Relaxed surfaces of Nb2C (P-31m)

Miller indices refer to the conventional cell with roughly a = 5.4 Å, c = 4.9 Å. A slab's termination, or an adsorbate's site, needn't be the most stable one. Unless it was free, the lattice is the bulk crystal's, which may come from another functional.

A (10-11) slab (9 C and 18 Nb atoms), relaxed in r2SCAN:
27
Lattice="5.4312 0 0 2.7156 6.8273 0 0 0 24.4162" pbc="T T F"
Nb 4.488 6.25 7.6
C 5.444 0.345 8.114
Nb 0.988 2.311 8.141
Nb 7.355 5.209 8.638
C 2.77 3.201 8.734
Nb 3.681 1.235 9.045
C 5.48 6.093 9.377
Nb 4.563 4.071 9.577
Nb 0.936 0.179 10.251
Nb 1.793 2.996 10.826
Nb 6.323 5.92 11.329
C 5.434 3.936 11.616
Nb 4.5 1.981 11.932
C 0 0 12.208
Nb 3.647 4.846 12.484
C 2.713 2.891 12.8
Nb 1.824 0.908 13.087
Nb 6.354 3.831 13.59
Nb 7.211 6.649 14.165
Nb 3.584 2.756 14.839
C 2.667 0.734 15.039
Nb 4.466 5.592 15.372
C 5.377 3.626 15.682
Nb 0.792 1.619 15.778
Nb 7.158 4.516 16.275
C 2.702 6.483 16.302
Nb 3.659 0.578 16.816

A (10-11) slab with O added as an adsorbate (18 C, 36 Nb and 1 O atoms), relaxed in r2SCAN with the first 28 atoms held:
55
Lattice="2.7156 6.8273 0 -8.1468 6.8273 0 0 0 24.4162" pbc="T T F"
Nb -6.375 6.25 6.35
Nb -0.944 6.25 6.35
C 0.013 0.345 6.864
C -2.702 7.172 6.864
Nb -7.158 9.138 6.891
Nb -1.727 9.138 6.891
Nb -3.508 5.209 7.388
Nb 1.923 5.209 7.388
C -2.661 3.201 7.484
C -5.377 10.028 7.484
Nb -4.466 8.063 7.795
Nb 0.965 8.063 7.795
C -5.383 6.093 8.127
C 0.048 6.093 8.127
Nb -0.869 4.071 8.327
Nb -3.584 10.899 8.327
Nb -7.211 7.006 9.001
Nb -1.779 7.006 9.001
Nb -6.354 9.823 9.576
Nb -0.923 9.823 9.576
Nb -4.539 5.92 10.079
Nb 0.892 5.92 10.079
C 0.003 3.936 10.366
C -2.713 10.763 10.366
Nb -0.931 1.981 10.682
Nb -3.647 8.808 10.682
C 0 0 10.958
C -2.716 6.827 10.958
Nb -1.78 4.845 11.245
Nb -4.502 11.67 11.233
C -2.723 2.893 11.555
C -5.429 9.714 11.557
Nb -6.324 7.73 11.822
Nb -0.886 7.732 11.842
Nb -4.522 3.828 12.344
Nb 0.924 3.831 12.354
Nb -3.633 6.627 12.923
Nb 1.764 6.635 12.906
Nb -1.841 2.76 13.596
Nb -4.591 9.6 13.6
C -5.465 7.519 13.733
C -0.046 7.562 13.794
Nb -6.42 5.583 14.104
Nb -0.946 5.595 14.144
C -0.055 3.621 14.439
C -2.774 10.454 14.441
Nb -1.933 8.443 14.512
Nb -7.329 8.461 14.6
Nb -3.714 4.538 15.033
C -5.473 13.282 15.03
Nb 1.749 4.454 15.09
C -2.726 6.492 15.078
Nb -4.533 7.495 15.527
Nb 0.946 7.395 15.573
O -5.714 9.368 15.684

A (11-21) slab (24 C and 48 Nb atoms), relaxed in r2SCAN:
72
Lattice="7.3476 0 0 -2.651 14.454 0 0 0 24.3028" pbc="T T F"
C -2.571 14.399 7.804
C 0.386 3.86 8.444
C -0.962 10.941 8.411
Nb -1.089 13.091 8.359
C 1.028 13.379 8.38
Nb 0.253 5.99 8.507
C 2.37 6.215 8.493
Nb 2.14 8.361 8.531
Nb 4.232 10.752 8.567
Nb 3.414 1.056 8.651
Nb 5.608 3.76 8.655
Nb 0.558 1.704 8.766
Nb 4.492 6.404 8.822
Nb -0.729 8.847 8.821
Nb 3.15 13.595 8.76
Nb 1.14 11.257 8.929
Nb 2.485 4.095 8.954
C 4.027 2.774 9.758
C 2.692 9.994 9.805
Nb 5.56 1.495 10.719
Nb -1.149 11.15 10.721
Nb 0.858 13.549 10.721
Nb 0.2 3.941 10.776
Nb 2.192 6.35 10.782
Nb 4.23 8.718 10.777
C 0.384 1.746 10.917
C 4.373 6.544 10.945
C -0.952 8.958 10.938
C 3.06 13.77 10.906
Nb -0.813 6.776 11.148
Nb -2.114 14.023 11.121
Nb 2.534 1.957 11.212
Nb 4.553 4.38 11.226
Nb 1.203 9.164 11.198
Nb 3.237 11.618 11.185
C -0.649 12.774 12.117
C 0.687 5.561 12.186
Nb 0.155 1.925 13.091
Nb 4.149 6.717 13.118
Nb -1.165 9.172 13.105
Nb 2.832 13.955 13.076
Nb 2.152 4.313 13.181
Nb 0.851 11.559 13.155
C 2.306 2.136 13.386
C 4.326 4.566 13.397
C 0.99 9.378 13.365
C 3.012 11.792 13.358
Nb 3.156 9.618 13.526
Nb -2.154 11.986 13.52
Nb -0.162 14.395 13.527
Nb 4.477 2.387 13.584
Nb -0.82 4.786 13.582
Nb 1.187 7.185 13.582
C 6.01 1.107 14.545
C 4.693 8.342 14.498
Nb -2.446 14.241 15.349
Nb -1.102 7.078 15.374
Nb 2.132 2.178 15.537
Nb 4.236 4.74 15.543
Nb 0.767 9.488 15.482
Nb 2.893 11.932 15.481
Nb 4.429 0.122 15.647
Nb 6.622 2.825 15.652
Nb 3.154 7.584 15.736
Nb 5.246 9.975 15.772
C 5.016 12.121 15.81
Nb -0.215 12.346 15.796
C 2.303 0.022 15.858
C 6.358 4.957 15.923
Nb 1.127 5.244 15.943
C 1 7.395 15.892
C 2.609 3.937 16.499

A (11-21) slab with O added as an adsorbate (24 C, 48 Nb and 1 O atoms), relaxed in r2SCAN with the first 37 atoms held:
73
Lattice="7.3476 0 0 -2.651 14.454 0 0 0 24.3028" pbc="T T F"
C -2.571 14.399 6.554
Nb -1.089 13.091 7.109
C 1.028 13.379 7.13
C 0.386 3.86 7.194
C 2.37 6.215 7.243
C -0.962 10.941 7.161
Nb 0.253 5.99 7.257
Nb 2.14 8.361 7.281
Nb 4.232 10.752 7.317
Nb 3.414 1.056 7.401
Nb 5.608 3.76 7.405
Nb 0.558 1.704 7.516
Nb 3.15 13.595 7.51
Nb 4.492 6.404 7.572
Nb -0.729 8.847 7.571
Nb 2.485 4.095 7.704
Nb 1.14 11.257 7.679
C 4.027 2.774 8.508
C 2.692 9.994 8.555
Nb 5.56 1.495 9.469
Nb 0.2 3.941 9.526
Nb 2.192 6.35 9.532
Nb 4.23 8.718 9.527
Nb -1.149 11.15 9.471
Nb 0.858 13.549 9.471
C 0.384 1.746 9.667
C 4.373 6.544 9.695
C -0.952 8.958 9.688
C 3.06 13.77 9.656
Nb -0.813 6.776 9.898
Nb 1.203 9.164 9.948
Nb 3.237 11.618 9.935
Nb -2.114 14.023 9.871
Nb 2.534 1.957 9.962
Nb 4.553 4.38 9.976
C 0.687 5.561 10.936
C -0.649 12.774 10.867
Nb 0.153 1.929 11.838
Nb -1.158 9.164 11.848
Nb 2.82 13.954 11.828
Nb 2.15 4.32 11.94
Nb 4.153 6.716 11.855
Nb 0.825 11.564 11.942
C 2.301 2.144 12.133
C 4.325 4.567 12.146
C 0.983 9.379 12.135
C 2.995 11.806 12.121
Nb 4.468 2.391 12.328
Nb -0.823 4.789 12.333
Nb 1.176 7.191 12.335
Nb 3.146 9.632 12.311
Nb -2.17 12.013 12.28
Nb -0.171 14.402 12.281
C 6.018 1.114 13.273
C 4.689 8.33 13.255
Nb -1.1 7.064 14.12
Nb -2.44 14.248 14.107
Nb 2.127 2.194 14.287
Nb 4.224 4.722 14.296
Nb 0.807 9.515 14.294
Nb 2.847 11.948 14.285
Nb 4.429 0.18 14.366
Nb 6.623 2.825 14.401
Nb 3.13 7.46 14.41
Nb 5.301 10.044 14.373
C 2.3 0.038 14.611
C 0.986 7.383 14.637
C 5.013 12.159 14.586
Nb -0.166 12.358 14.615
C 6.344 4.95 14.668
Nb 1.117 5.22 14.705
C 2.6 3.932 15.286
O 1.343 11.147 15.418
